Relaxed surfaces of SrNa3Nb4O12 (P42mc)

Miller indices refer to the conventional cell with roughly a = 7.8 Å, c = 7.8 Å. A slab's termination, or an adsorbate's site, needn't be the most stable one. Unless it was free, the lattice is the bulk crystal's, which may come from another functional.

A (001) slab (12 Na, 16 Nb, 48 O and 4 Sr atoms), relaxed in r2SCAN with the first 34 atoms held:
80
Lattice="7.8629 0 0 0 7.8629 0 0 0 29.5444" pbc="T T F"
Nb 1.993 1.989 11.913
Nb 5.87 1.989 11.913
Nb 1.993 5.874 11.913
Nb 5.87 5.874 11.913
O 0 1.7 12.091
O 0 6.163 12.091
O 1.748 3.931 12.183
O 6.115 3.931 12.183
Na 3.931 3.931 13.777
Na 3.931 0 13.92
O 2.186 1.701 13.865
O 5.677 1.701 13.865
Na 0 3.931 13.882
O 2.186 6.162 13.865
O 5.677 6.162 13.865
Sr 0 0 13.982
O 0 2.157 15.562
O 2.239 3.931 15.612
O 5.624 3.931 15.612
O 0 5.706 15.562
Nb 1.989 1.993 15.844
Nb 5.874 1.993 15.844
Nb 1.989 5.87 15.844
Nb 5.874 5.87 15.844
O 1.7 0 16.023
O 6.163 0 16.023
O 3.931 1.748 16.114
O 3.931 6.115 16.114
Na 3.931 3.931 17.708
Na 3.931 0 17.813
O 1.701 2.186 17.797
O 6.162 2.186 17.797
O 1.701 5.677 17.797
O 6.162 5.677 17.797
O 1.95 3.931 7.611
O 5.913 3.931 7.611
O 0 1.869 7.677
O 0 5.994 7.677
Nb 1.939 2.017 8.035
Nb 5.924 2.017 8.035
Nb 1.939 5.846 8.035
Nb 5.924 5.846 8.035
O 1.99 0 8.113
O 5.873 0 8.113
O 3.931 2.001 8.05
O 3.931 5.862 8.05
Na 3.931 0 9.798
Na 3.931 3.931 9.848
Sr 0 0 9.931
O 1.699 2.23 9.867
O 6.164 2.23 9.867
O 1.699 5.633 9.867
O 6.164 5.633 9.867
Na 0 3.931 10.152
O 2.14 0 11.555
O 5.723 0 11.555
O 3.931 2.237 11.645
O 3.931 5.626 11.645
Sr 0 0 17.912
Na 0 3.931 17.916
O 2.224 0 19.457
O 5.639 0 19.457
O 3.931 2.284 19.632
O 3.931 5.579 19.632
O 0 1.631 19.906
Nb 2 1.962 19.873
Nb 5.863 1.962 19.873
Nb 2 5.901 19.873
Nb 5.863 5.901 19.873
O 0 6.232 19.906
O 1.72 3.931 20.057
O 6.143 3.931 20.057
Na 3.931 3.931 21.448
Na 0 3.931 21.537
Na 3.931 0 21.669
O 2.034 1.643 21.701
O 5.829 1.643 21.701
O 2.034 6.22 21.701
O 5.829 6.22 21.701
Sr 0 0 21.799

A (001) slab (12 Na, 16 Nb, 48 O and 4 Sr atoms), relaxed in r2SCAN with the first 32 atoms held:
80
Lattice="7.8629 0 0 0 7.8629 0 0 0 31.225" pbc="T T F"
O 2.157 0 13.312
O 5.706 0 13.312
O 3.931 2.239 13.362
O 3.931 5.624 13.362
Nb 1.993 1.989 13.594
Nb 5.87 1.989 13.594
Nb 1.993 5.874 13.594
Nb 5.87 5.874 13.594
O 0 1.7 13.772
O 0 6.163 13.772
O 1.748 3.931 13.863
O 6.115 3.931 13.863
O 2.186 1.701 15.546
O 5.677 1.701 15.546
Na 3.931 3.931 15.457
O 2.186 6.162 15.546
O 5.677 6.162 15.546
Na 3.931 0 15.6
Na 0 3.931 15.562
Sr 0 0 15.663
O 0 2.157 17.243
O 0 5.706 17.243
O 2.239 3.931 17.293
O 5.624 3.931 17.293
Nb 1.989 1.993 17.525
Nb 5.874 1.993 17.525
Nb 1.989 5.87 17.525
Nb 5.874 5.87 17.525
O 1.7 0 17.703
O 6.163 0 17.703
O 3.931 1.748 17.794
O 3.931 6.115 17.794
Na 0 3.931 8.126
O 0 1.904 9.108
O 0 5.959 9.108
O 1.937 3.931 9.308
O 5.926 3.931 9.308
O 3.931 1.94 9.617
O 3.931 5.923 9.617
Nb 1.942 1.978 9.711
Nb 5.921 1.978 9.711
Nb 1.942 5.885 9.711
Nb 5.921 5.885 9.711
O 1.921 0 9.884
O 5.942 0 9.884
O 1.668 2.222 11.543
O 6.195 2.222 11.543
O 1.668 5.641 11.543
O 6.195 5.641 11.543
Na 3.931 0 11.586
Na 3.931 3.931 11.57
Sr 0 0 11.726
Na 0 3.931 11.972
O 1.695 2.176 19.386
O 6.168 2.176 19.386
O 1.695 5.686 19.386
O 6.168 5.686 19.386
Na 3.931 0 19.518
Na 3.931 3.931 19.498
Sr 0 0 19.588
Na 0 3.931 19.685
O 2.165 0 21.07
O 5.698 0 21.07
O 3.931 2.214 21.242
O 3.931 5.649 21.242
O 0 1.632 21.557
Nb 1.992 1.962 21.577
Nb 5.87 1.962 21.577
O 1.804 3.931 21.65
O 6.059 3.931 21.65
Nb 1.992 5.901 21.577
Nb 5.87 5.901 21.577
O 0 6.231 21.557
Na 3.931 3.931 23.158
O 2.115 1.576 23.348
O 5.748 1.576 23.348
O 2.115 6.286 23.348
O 5.748 6.286 23.348
Na 3.931 0 23.385
Sr 0 0 23.49

A (100) slab (12 Na, 16 Nb, 48 O and 4 Sr atoms), relaxed in r2SCAN with the first 31 atoms held:
80
Lattice="7.8629 0 0 0 7.8623 0 0 0 29.4259" pbc="T T F"
O 3.931 5.674 13.324
O 0 1.693 13.406
O 1.701 3.927 13.377
O 6.162 3.927 13.377
Nb 1.989 1.974 13.57
Nb 5.874 1.974 13.57
Nb 1.993 5.906 13.574
Nb 5.87 5.906 13.574
O 3.931 2.244 13.815
O 0 6.084 13.863
O 2.186 7.858 13.862
O 5.677 7.858 13.862
Na 3.931 0.05 15.563
Sr 0 0.112 15.563
O 1.7 2.153 15.563
O 6.163 2.153 15.563
Na 3.931 3.943 15.563
Sr 0 4.043 15.563
O 2.157 5.624 15.563
O 5.706 5.624 15.563
O 3.931 2.244 17.311
O 0 6.084 17.263
O 2.186 7.858 17.264
O 5.677 7.858 17.264
Nb 1.989 1.974 17.556
Nb 5.874 1.974 17.556
Nb 1.993 5.906 17.552
Nb 5.87 5.906 17.552
O 0 1.693 17.72
O 1.701 3.927 17.749
O 6.162 3.927 17.749
O 1.637 2.043 7.775
O 6.225 2.043 7.775
Sr 0 4.008 7.833
O 1.928 5.684 7.753
O 5.935 5.684 7.753
Sr 0 0.133 7.862
Na 3.931 0.346 7.895
Na 3.931 4.175 7.873
O 3.931 2.33 9.427
O 2.264 0.008 9.466
O 5.599 0.008 9.466
Nb 2 5.958 9.628
Nb 5.863 5.958 9.628
O 0 6.209 9.575
Nb 1.972 2.038 9.668
Nb 5.891 2.038 9.668
O 0 1.631 9.926
O 1.624 3.935 9.876
O 6.239 3.935 9.876
O 3.931 5.59 9.852
O 2.262 1.756 11.65
O 5.601 1.756 11.65
Na 0 7.836 11.643
Na 3.931 7.807 11.644
Na 3.931 3.855 11.667
Na 0 4.104 11.654
O 1.776 6.148 11.66
O 6.087 6.148 11.66
O 3.931 5.699 17.877
Na 3.931 7.751 19.496
Na 0 0.101 19.578
O 2.221 1.73 19.57
O 5.642 1.73 19.57
Na 0 3.921 19.641
O 1.727 6.188 19.571
O 6.136 6.188 19.571
Na 3.931 3.941 19.662
Nb 2.004 1.947 21.399
Nb 5.859 1.947 21.399
O 0 1.968 21.362
O 1.957 3.955 21.379
O 5.906 3.955 21.379
O 3.931 5.924 21.386
Nb 1.929 5.954 21.395
Nb 5.934 5.954 21.395
O 1.971 0.024 21.806
O 5.892 0.024 21.806
O 3.931 2.04 21.789
O 0 5.893 21.789

A (101) slab (12 Na, 16 Nb, 48 O and 4 Sr atoms), relaxed in r2SCAN with the first 32 atoms held:
80
Lattice="7.8629 0 0 0 11.1194 0 0 0 26.2282" pbc="T T F"
O 0 8.282 11.409
O 0 3.1 11.682
Nb 1.989 8.365 11.724
Nb 5.874 8.365 11.724
Na 3.931 11.053 11.671
Na 0 0.035 11.773
O 3.931 2.429 11.773
Nb 1.993 2.769 11.76
Nb 5.87 2.769 11.76
Sr 0 5.639 11.817
Na 3.931 5.595 11.773
O 3.931 8.382 12.088
O 2.186 4.353 12.937
O 5.677 4.353 12.937
O 1.701 9.882 12.968
O 6.162 9.882 12.968
O 1.748 1.586 13.324
O 6.115 1.586 13.324
O 1.7 7.082 13.26
O 6.163 7.082 13.26
O 3.931 0.035 14.166
Nb 1.993 0.022 14.507
Nb 5.87 0.022 14.507
Na 3.931 2.713 14.451
Na 0 2.788 14.526
O 0 5.231 14.46
Nb 1.989 5.546 14.543
Nb 5.874 5.546 14.543
Na 3.931 8.347 14.526
O 3.931 5.91 14.56
Sr 0 8.418 14.597
O 0 11.063 14.838
O 1.855 1.332 7.905
O 6.008 1.332 7.905
O 1.901 7.028 7.951
O 5.962 7.028 7.951
O 3.931 5.23 8.701
Na 3.931 8.268 8.696
Na 3.931 2.626 8.819
Na 0 8.279 8.88
Sr 0 2.675 8.999
Nb 2.03 5.636 9.046
Nb 5.833 5.636 9.046
O 0 10.63 8.98
Nb 1.944 0.001 9.113
Nb 5.919 0.001 9.113
O 0 5.226 9.067
O 3.931 11.045 9.094
O 2.084 3.687 10.004
O 5.779 3.687 10.004
O 2.184 9.228 10.015
O 5.679 9.228 10.015
O 1.731 1.012 10.652
O 6.132 1.012 10.652
O 2.15 6.526 10.666
O 5.713 6.526 10.666
O 2.188 3.769 15.586
O 5.675 3.769 15.586
O 2.181 9.347 15.607
O 5.682 9.347 15.607
O 2.104 0.92 16.246
O 5.759 0.92 16.246
O 1.755 6.542 16.208
O 6.108 6.542 16.208
Nb 2.019 2.879 17.194
Nb 5.844 2.879 17.194
O 0 8.39 17.161
Nb 2.045 8.393 17.206
Nb 5.818 8.393 17.206
O 0 2.444 17.251
Na 0 5.491 17.439
Na 3.931 5.499 17.413
O 3.931 7.834 17.403
Sr 0 11.038 17.402
Na 3.931 0.017 17.533
O 3.931 2.471 17.561
O 1.901 4.286 18.275
O 5.962 4.286 18.275
O 2.038 9.79 18.347
O 5.825 9.79 18.347

A (211) slab (24 Na, 32 Nb, 96 O and 8 Sr atoms), relaxed in r2SCAN with the first 58 atoms held:
160
Lattice="11.1194 0 0 0.0008 13.6186 0 0 0 28.2943" pbc="T T F"
O 0.043 8.793 11.845
O 1.233 11.32 12.131
O 6.757 11.396 12.177
O 9.571 4.262 12.317
O 9.54 11.072 12.371
O 1.197 4.808 12.49
O 6.792 4.826 12.577
O 3.98 4.517 12.731
O 4.011 11.377 12.749
O 2.815 7.096 13.045
O 2.451 0.047 13.214
Na 5.494 6.863 13.209
Nb 0.026 10.212 13.221
Nb 5.55 10.18 13.238
Nb 5.585 3.429 13.259
Nb 11.109 3.402 13.283
Na 0.009 6.803 13.252
O 8.691 6.775 13.272
Na 0.009 13.612 13.252
Sr 5.64 13.554 13.293
O 8.285 13.357 13.432
O 7.102 2.247 13.742
O 7.134 9.108 13.76
O 4.302 2.009 13.909
O 9.926 1.983 13.986
O 1.574 2.553 14.12
O 1.543 9.362 14.174
O 4.367 9.045 14.342
O 9.862 9.125 14.343
O 11.062 11.617 14.663
Na 8.274 4.594 14.814
Nb 2.803 7.937 14.824
Nb 8.326 7.91 14.848
O 5.88 11.395 14.82
Nb 2.766 1.128 14.886
Nb 8.362 1.16 14.869
Na 2.815 4.511 14.873
O 10.768 4.511 14.873
Na 2.815 11.32 14.873
Sr 8.419 11.284 14.898
O 5.602 4.253 15.055
O 6.792 6.781 15.341
O 1.197 6.857 15.387
O 4.011 13.342 15.527
O 3.98 6.532 15.581
O 6.756 0.269 15.7
O 1.232 0.287 15.787
O 9.54 13.596 15.941
O 9.571 6.838 15.959
O 8.375 2.557 16.255
Na 11.053 2.324 16.419
Nb 11.109 5.64 16.448
Nb 5.585 5.672 16.431
O 8.011 9.127 16.424
O 3.131 2.235 16.482
Na 5.568 2.263 16.462
Na 5.568 9.073 16.462
Nb 0.026 12.508 16.469
O 2.86 10.922 7.248
O 3.174 4.306 7.26
O 8.634 4.262 7.317
Na 3.863 6.442 7.656
Sr 8.443 6.585 8.25
Na 3.425 13.04 8.162
Na 8.196 13.483 8.217
O 10.568 0 8.54
O 5.99 6.743 8.549
O 10.955 6.691 8.477
O 6.792 2.045 8.635
Nb 2.79 3.189 8.588
Nb 8.181 3.287 8.744
Nb 2.718 9.972 8.726
O 1.07 2.452 8.761
O 5.657 13.129 8.829
O 3.84 8.491 8.898
O 3.989 1.806 8.965
O 6.376 9.53 9.109
Nb 8.115 10.12 9.056
O 0.95 9.445 9.172
O 9.357 8.779 9.269
O 9.602 2.447 9.587
O 8.531 11.818 9.702
Nb 5.631 0.932 9.949
Nb 11.114 0.979 9.918
O 7.84 4.677 9.943
Nb 0.053 7.79 9.914
Nb 5.554 7.815 10
O 3.148 11.221 10.066
Na 11.036 11.51 10.074
O 2.786 4.235 10.162
Sr 0.076 4.484 10.155
Na 5.421 11.304 10.289
Na 5.536 4.622 10.356
O 1.584 0.007 10.476
O 1.555 6.794 10.564
O 4.38 6.532 10.836
O 9.843 6.542 10.792
O 7.139 0.327 11.009
O 7.116 7.149 10.977
O 4.295 0.034 11.141
O 9.954 0.017 11.196
O 5.461 2.552 11.412
O 0.36 2.376 11.583
O 5.174 9.119 11.618
Nb 2.792 5.733 11.723
Nb 8.325 5.716 11.746
Nb 2.747 12.475 11.698
Nb 8.374 12.472 11.667
Sr 2.876 2.201 11.792
Na 8.578 2.084 11.862
Na 8.57 8.882 11.873
Na 2.735 9.175 11.905
Sr 0.122 9.115 16.399
Nb 5.539 12.451 16.435
O 2.654 8.78 16.649
O 1.51 4.46 16.94
O 1.504 11.312 16.913
O 9.844 11.099 17.038
O 4.352 11.068 17.093
O 7.127 11.745 17.357
O 7.03 4.775 17.477
O 9.9 4.642 17.662
O 4.281 4.741 17.68
O 5.58 7.235 17.754
Na 2.695 13.581 17.787
Na 8.277 6.872 17.886
Na 8.411 0.054 18.05
O 4.985 13.607 18.041
O 0.377 6.923 18.095
Nb 8.418 3.492 18.18
Nb 2.778 3.55 18.211
Nb 2.873 10.375 18.214
Sr 2.97 6.881 18.316
Nb 8.3 10.444 18.305
O 0.105 13.201 18.348
O 6.991 1.978 18.597
O 9.789 2.056 18.734
O 1.688 1.965 18.829
O 9.39 8.784 18.822
O 4.024 9.187 19.092
O 1.17 9.473 19.183
O 6.723 9.738 19.264
O 2.841 11.784 19.335
Nb 0.13 1.105 19.435
Nb 5.475 1.204 19.373
O 4.292 2.684 19.458
O 2.135 4.663 19.466
Nb 5.805 7.965 19.505
Nb 11.008 8.12 19.474
O 8.967 11.537 19.525
O 8.196 4.072 19.866
O 7.219 6.935 19.917
Na 5.256 11.604 19.93
Sr 5.844 4.793 19.957
Na 10.965 4.981 20.054
Na 0.251 11.677 20.115
O 4.56 6.862 20.319
O 5.767 0.217 20.801
O 11.005 7.154 20.946
O 0.1 0.482 21.069
